Relaxed crystal structures

BiInTeO6 (P312), relaxed in r2SCAN+rVV10:
{"group": "P312", "cell": {"a": 5.4, "c": 4.875}, "sites": [["Bi", "1a", 0, 0, 0], ["In", "1d", "1/3", "2/3", 0.5], ["Te", "1f", "2/3", "1/3", 0.5], ["O", "6l", 0.3769, 0.347, 0.2771]]}

BiInO2F2 (P2/c), relaxed in r2SCAN+rVV10:
{"group": "P2/c", "cell": {"a": 5.443, "b": 5.617, "c": 5.533, "beta": 96.52}, "sites": [["Bi", "2e", 0, 0.7198, 0.25], ["In", "2f", 0.5, 0.3236, 0.25], ["O", "4g", 0.2484, 0.4606, 0.4835], ["F", "4g", 0.2699, 0.0543, 0.0898]]}

BiIn2O3F3 (Pnma), relaxed in r2SCAN+rVV10:
{"group": "Pnma", "cell": {"a": 12.091, "b": 7.814, "c": 5.413}, "sites": [["Bi", "4c", 0.4743, 0.25, 0.0235], ["In", "8d", 0.3703, 0.5179, 0.5552], ["O", "8d", 0.5229, 0.4509, 0.7502], ["O", "4c", 0.6183, 0.25, 0.2545], ["F", "8d", 0.277, 0.4297, 0.8676], ["F", "4c", 0.3581, 0.25, 0.4536]]}

BiIn2O2F5 (Pnma), relaxed in r2SCAN+rVV10:
{"group": "Pnma", "cell": {"a": 5.65, "b": 17.025, "c": 5.374}, "sites": [["Bi", "4c", 0.3745, 0.25, 0.0139], ["In", "8d", 0.2454, 0.0542, 0.5232], ["O", "8d", -0.0081, 0.0127, 0.247], ["F", "8d", 0.3147, 0.1271, 0.8455], ["F", "8d", 0.1971, 0.1669, 0.3482], ["F", "4c", 0.5094, 0.25, 0.6261]]}

BiIn2O3F3 (P2/c), relaxed in r2SCAN+rVV10:
{"group": "P2/c", "cell": {"a": 8.161, "b": 5.648, "c": 5.439, "beta": 101}, "sites": [["Bi", "2e", 0, 0.2181, 0.25], ["In", "4g", 0.3388, 0.1778, 0.9096], ["O", "2f", 0.5, 0.0739, 0.25], ["O", "4g", 0.1671, 0.0416, 0.5936], ["F", "2f", 0.5, 0.5929, 0.25], ["F", "4g", 0.1867, 0.4478, 0.9942]]}

InOF (Pbcm), relaxed in r2SCAN+rVV10:
{"group": "Pbcm", "cell": {"a": 5.003, "b": 5.4, "c": 5.506}, "sites": [["In", "4d", 0.1868, 0.0234, 0.25], ["O", "4c", 0.962, 0.25, 0], ["F", "4d", 0.4288, 0.3688, 0.25]]}

BiInO2F2 (Pbcm), relaxed in r2SCAN+rVV10:
{"group": "Pbcm", "cell": {"a": 11.117, "b": 5.401, "c": 5.411}, "sites": [["In", "4d", 0.3577, 0.0182, 0.25], ["Bi", "4d", 0.1586, 0.9826, 0.75], ["O", "4c", 0.2612, 0.25, 0], ["O", "4c", 0.2811, 0.75, 0], ["F", "4d", 0.4714, 0.3618, 0.25], ["F", "4d", 0.0795, -0.0468, 0.25]]}

BiIn2O3F3 (Pbcm), relaxed in r2SCAN+rVV10:
{"group": "Pbcm", "cell": {"a": 16.114, "b": 5.403, "c": 5.444}, "sites": [["Bi", "4d", 0.1091, 0.9817, 0.75], ["In", "4d", 0.2456, 0.0195, 0.25], ["In", "4d", 0.4411, 0.9782, 0.75], ["O", "4c", 0.179, 0.25, 0], ["O", "4c", 0.1938, 0.75, 0], ["O", "4c", 0.4891, 0.25, 0], ["F", "4d", 0.0544, 0.9521, 0.25], ["F", "4d", 0.3224, 0.3665, 0.25], ["F", "4d", 0.3642, 0.6354, 0.75]]}

BiIn2O3F3 (P21212), relaxed in r2SCAN+rVV10:
{"group": "P2_12_12", "cell": {"a": 5.402, "b": 5.453, "c": 16.115}, "sites": [["Bi", "4c", 0.232, 0.2411, 0.1094], ["In", "4c", 0.2282, 0.2513, 0.4412], ["In", "4c", 0.2306, 0.2447, 0.7542], ["O", "2a", 0, 0, 0.1959], ["O", "2a", 0, 0, 0.5102], ["O", "2a", 0, 0, 0.8226], ["O", "2b", 0, 0.5, 0.192], ["O", "2b", 0, 0.5, 0.5115], ["O", "2b", 0, 0.5, 0.8189], ["F", "4c", 0.1145, 0.7475, 0.3643], ["F", "4c", 0.1165, 0.7568, 0.6775], ["F", "4c", 0.2046, 0.7858, 0.0541]]}

BiIn2O3F3 (Pca21), relaxed in r2SCAN:
{"group": "Pca2_1", "cell": {"a": 5.422, "b": 16.209, "c": 5.476}, "sites": [["Bi", "4a", 0.9808, 0.11, 0.75], ["In", "4a", 0.0195, 0.2456, 0.2554], ["In", "4a", 0.9791, 0.4414, 0.7565], ["O", "4a", 0.2496, 0.1797, 0.0054], ["O", "4a", 0.7501, 0.1938, 0.0066], ["O", "4a", 0.25, 0.49, 0.0066], ["F", "4a", 0.9461, 0.0539, 0.2764], ["F", "4a", 0.3614, 0.3239, 0.2575], ["F", "4a", 0.6402, 0.3629, 0.7569]]}

BiIn2O3ClF2 (Pbcm), relaxed in r2SCAN+rVV10:
{"group": "Pbcm", "cell": {"a": 17.546, "b": 5.432, "c": 5.501}, "sites": [["Bi", "4d", 0.1409, 0.9928, 0.75], ["In", "4d", 0.2669, 0.0151, 0.25], ["In", "4d", 0.4466, 0.9798, 0.75], ["O", "4c", 0.2081, 0.25, 0], ["O", "4c", 0.2174, 0.75, 0], ["O", "4c", 0.4907, 0.25, 0], ["Cl", "4d", 0.0634, 1.0016, 0.25], ["F", "4d", 0.3385, 0.361, 0.25], ["F", "4d", 0.3751, 0.6407, 0.75]]}

BiIn2O3F3 (P2/c), relaxed in r2SCAN:
{"group": "P2/c", "cell": {"a": 16.364, "b": 5.702, "c": 5.46, "beta": 101.2}, "sites": [["In", "2e", 0, 0.1767, 0.25], ["In", "2f", 0.5, 0.1767, 0.25], ["In", "4g", 0.339, 0.1752, 0.5656], ["Bi", "4g", 0.1697, 0.2171, 0.9064], ["O", "4g", 0.0853, 0.0377, 0.5611], ["O", "4g", 0.253, 0.0425, 0.2473], ["O", "4g", 0.419, 0.0749, 0.908], ["F", "4g", 0.0784, 0.4405, 0.1608], ["F", "4g", 0.2627, 0.444, 0.6441], ["F", "4g", 0.4204, 0.5964, 0.9073]]}

BiIn2O3F3 (P-1), relaxed in r2SCAN:
{"group": "P-1", "cell": {"a": 5.627, "b": 5.502, "c": 8.476, "alpha": 89.43, "beta": 109.9, "gamma": 81.96}, "sites": [["Bi", "2i", 0.7195, 0.7168, 0.0116], ["In", "2i", 0.478, 0.8054, 0.3428], ["In", "2i", 0.874, 0.2152, 0.3403], ["O", "2i", 0.6115, 0.0126, 0.171], ["O", "2i", 0.5754, 0.5179, 0.1893], ["O", "2i", 0.7577, 0.0029, 0.5188], ["F", "2i", 0.1243, 0.877, 0.1482], ["F", "2i", 0.0633, 0.3757, 0.1979], ["F", "1h", 0.5, 0.5, 0.5], ["F", "1g", 0, 0.5, 0.5]]}

Bi2In3O5F5 (P-1), relaxed in r2SCAN:
{"group": "P-1", "cell": {"a": 5.636, "b": 5.517, "c": 13.701, "alpha": 86.74, "beta": 101.68, "gamma": 84.35}, "sites": [["Bi", "2i", 0.8231, 0.727, 0.2086], ["Bi", "2i", 0.3878, 0.2685, 0.1993], ["In", "2i", 0.6837, 0.2318, -0.0019], ["In", "2i", 0.5124, 0.8072, 0.4062], ["In", "2i", 0.9097, 0.2219, 0.4058], ["O", "2i", 0.5246, -0.0116, 0.1015], ["O", "2i", 0.5918, 0.4822, 0.103], ["O", "2i", 0.6903, 0.0198, 0.3051], ["O", "2i", 0.6411, 0.5253, 0.3167], ["O", "2i", 0.7545, 0.0019, 0.5134], ["F", "2i", 0.0127, 0.0935, 0.0927], ["F", "2i", 0.1034, 0.5966, 0.0887], ["F", "2i", 0.2144, 0.9028, 0.2864], ["F", "2i", 0.1228, 0.3957, 0.3184], ["F", "1h", 0.5, 0.5, 0.5], ["F", "1g", 0, 0.5, 0.5]]}

BiIn2O3F3 (P21/c), relaxed in r2SCAN:
{"group": "P2_1/c", "cell": {"a": 5.486, "b": 15.863, "c": 5.602, "beta": 97.42}, "sites": [["Bi", "4e", 0.277, 0.0028, 0.715], ["In", "4e", 0.1652, 0.1729, 0.3114], ["In", "4e", 0.7474, 0.1697, 0.7064], ["O", "4e", 0.969, 0.0853, 0.5323], ["O", "4e", 0.4645, 0.0929, 0.474], ["O", "4e", 0.941, 0.2588, 0.4958], ["F", "4e", 0.0868, 0.0757, 0.0583], ["F", "4e", 0.579, 0.102, 0.9625], ["F", "4e", 0.4238, 0.2519, 0.1686]]}

BiIn2O3F3 (P21/c), relaxed in r2SCAN+rVV10:
{"group": "P2_1/c", "cell": {"a": 5.456, "b": 15.837, "c": 5.561, "beta": 97.71}, "sites": [["Bi", "4e", 0.2775, 0.0019, 0.7171], ["In", "4e", 0.1669, 0.1733, 0.3136], ["In", "4e", 0.7489, 0.1689, 0.7113], ["O", "4e", 0.9692, 0.085, 0.5336], ["O", "4e", 0.4651, 0.0922, 0.4746], ["O", "4e", 0.9412, 0.2584, 0.5007], ["F", "4e", 0.0776, 0.0764, 0.0566], ["F", "4e", 0.5701, 0.1048, 0.968], ["F", "4e", 0.4236, 0.2526, 0.1657]]}
